Relaxed crystal structures

ZrTi2Mo2N5 (R-3m), relaxed in r2SCAN:
{"group": "R-3m", "cell": {"a": 2.952, "c": 40.323}, "sites": [["Zr", "3a", 0, 0, 0], ["Ti", "6c", 0, 0, 0.138], ["Mo", "6c", 0, 0, 0.4046], ["N", "6c", 0, 0, 0.2934], ["N", "6c", 0, 0, 0.229], ["N", "3b", 0, 0, 0.5]]}

Ti3Mo2N5 (R-3m), relaxed in r2SCAN:
{"group": "R-3m", "cell": {"a": 2.938, "c": 38.837}, "sites": [["Ti", "3a", 0, 0, 0], ["Ti", "6c", 0, 0, 0.1366], ["Mo", "6c", 0, 0, 0.4009], ["N", "6c", 0, 0, 0.3001], ["N", "6c", 0, 0, 0.2314], ["N", "3b", 0, 0, 0.5]]}

ZrTi2WN6 (Pmm2), relaxed in r2SCAN:
{"group": "Pmm2", "cell": {"a": 5.891, "b": 2.928, "c": 5.823}, "sites": [["W", "1b", 0, 0.5, 0.25], ["Zr", "1d", 0.5, 0.5, 0.2407], ["Ti", "2e", 0.248, 0, 0.7695], ["N", "2f", 0.2311, 0.5, 0.5045], ["N", "2e", 0.2296, 0, 0.1435], ["N", "1b", 0, 0.5, 0.8669], ["N", "1d", 0.5, 0.5, 0.8538]]}

Hf2ZrWN6 (Pmm2), relaxed in r2SCAN:
{"group": "Pmm2", "cell": {"a": 6.03, "b": 3.051, "c": 5.958}, "sites": [["W", "1b", 0, 0.5, 0.25], ["Zr", "1d", 0.5, 0.5, 0.2382], ["Hf", "2e", 0.2476, 0, 0.7708], ["N", "2f", 0.2291, 0.5, 0.4941], ["N", "2e", 0.2285, 0, 0.1496], ["N", "1b", 0, 0.5, 0.873], ["N", "1d", 0.5, 0.5, 0.8593]]}

ZrTi2Mo2N5 (C2/m), relaxed in r2SCAN:
{"group": "C2/m", "cell": {"a": 10.353, "b": 3.025, "c": 7.477, "beta": 118.64}, "sites": [["Zr", "2a", 0, 0, 0], ["Mo", "4i", 0.2026, 0, 0.7886], ["Ti", "4i", 0.3885, 0, 0.5659], ["N", "2c", 0, 0, 0.5], ["N", "4i", 0.1903, 0, 0.31], ["N", "4i", 0.3966, 0, 0.1065]]}

ZrTi2Nb2N5 (R-3m), relaxed in r2SCAN:
{"group": "R-3m", "cell": {"a": 3.031, "c": 39.434}, "sites": [["Zr", "3a", 0, 0, 0], ["Ti", "6c", 0, 0, 0.1372], ["Nb", "6c", 0, 0, 0.4035], ["N", "6c", 0, 0, 0.2971], ["N", "6c", 0, 0, 0.229], ["N", "3b", 0, 0, 0.5]]}

ZrTi2NbMoN5 (R3m), relaxed in r2SCAN:
{"group": "R3m", "cell": {"a": 2.979, "c": 40.643}, "sites": [["Zr", "3a", 0, 0, 0], ["Ti", "3a", 0, 0, 0.7302], ["Mo", "3a", 0, 0, 0.798], ["Ti", "3a", 0, 0, 0.1968], ["Nb", "3a", 0, 0, 0.2649], ["N", "3a", 0, 0, 0.3668], ["N", "3a", 0, 0, 0.4318], ["N", "3a", 0, 0, 0.4969], ["N", "3a", 0, 0, 0.5636], ["N", "3a", 0, 0, 0.6316]]}

ZrTi2NbVN5 (R3m), relaxed in r2SCAN:
{"group": "R3m", "cell": {"a": 3.018, "c": 38.627}, "sites": [["Zr", "3a", 0, 0, 0], ["V", "3a", 0, 0, 0.4003], ["Ti", "3a", 0, 0, 0.1316], ["Ti", "3a", 0, 0, 0.8594], ["Nb", "3a", 0, 0, 0.5946], ["N", "3a", 0, 0, 0.7014], ["N", "3a", 0, 0, 0.7666], ["N", "3a", 0, 0, 0.496], ["N", "3a", 0, 0, 0.2263], ["N", "3a", 0, 0, 0.2961]]}

ZrTi2NbVN5 (R3m), no spin, relaxed in r2SCAN:
{"group": "R3m", "cell": {"a": 2.994, "c": 38.844}, "sites": [["Zr", "3a", 0, 0, 0], ["V", "3a", 0, 0, 0.401], ["Ti", "3a", 0, 0, 0.1323], ["Ti", "3a", 0, 0, 0.8597], ["Nb", "3a", 0, 0, 0.5948], ["N", "3a", 0, 0, 0.703], ["N", "3a", 0, 0, 0.7663], ["N", "3a", 0, 0, 0.4961], ["N", "3a", 0, 0, 0.2265], ["N", "3a", 0, 0, 0.2961]]}

ZrTi3TaN5 (R3m), relaxed in r2SCAN:
{"group": "R3m", "cell": {"a": 3.025, "c": 38.621}, "sites": [["Ti", "3a", 0, 0, 0], ["Ta", "3a", 0, 0, 0.4016], ["Ti", "3a", 0, 0, 0.1366], ["Ti", "3a", 0, 0, 0.8644], ["Zr", "3a", 0, 0, 0.6002], ["N", "3a", 0, 0, 0.7001], ["N", "3a", 0, 0, 0.7695], ["N", "3a", 0, 0, 0.4998], ["N", "3a", 0, 0, 0.2293], ["N", "3a", 0, 0, 0.3047]]}

ZrTi2Nb2N5 (P-6m2), relaxed in r2SCAN:
{"group": "P-6m2", "cell": {"a": 3.022, "c": 13.275}, "sites": [["Zr", "1a", 0, 0, 0], ["Ti", "2i", "2/3", "1/3", 0.1964], ["Nb", "2h", "1/3", "2/3", 0.3924], ["N", "2h", "1/3", "2/3", 0.1107], ["N", "2g", 0, 0, 0.2914], ["N", "1b", 0, 0, 0.5]]}
